Relaxed surfaces of RaPo (Fm-3m)

Miller indices refer to the conventional cell with roughly a = 7.3 Å. A slab's termination, or an adsorbate's site, needn't be the most stable one. Unless it was free, the lattice is the bulk crystal's, which may come from another functional.

A (100) slab (4 Po and 4 Ra atoms), relaxed in r2SCAN+rVV10:
8
Lattice="5.1957 0 0 0 5.1957 0 0 0 26.9418" pbc="T T F"
Po 0 0 7.944
Ra 2.598 2.598 8.039
Ra 0 0 11.611
Po 2.598 2.598 11.645
Po 0 0 15.297
Ra 2.598 2.598 15.331
Ra 0 0 18.902
Po 2.598 2.598 18.998
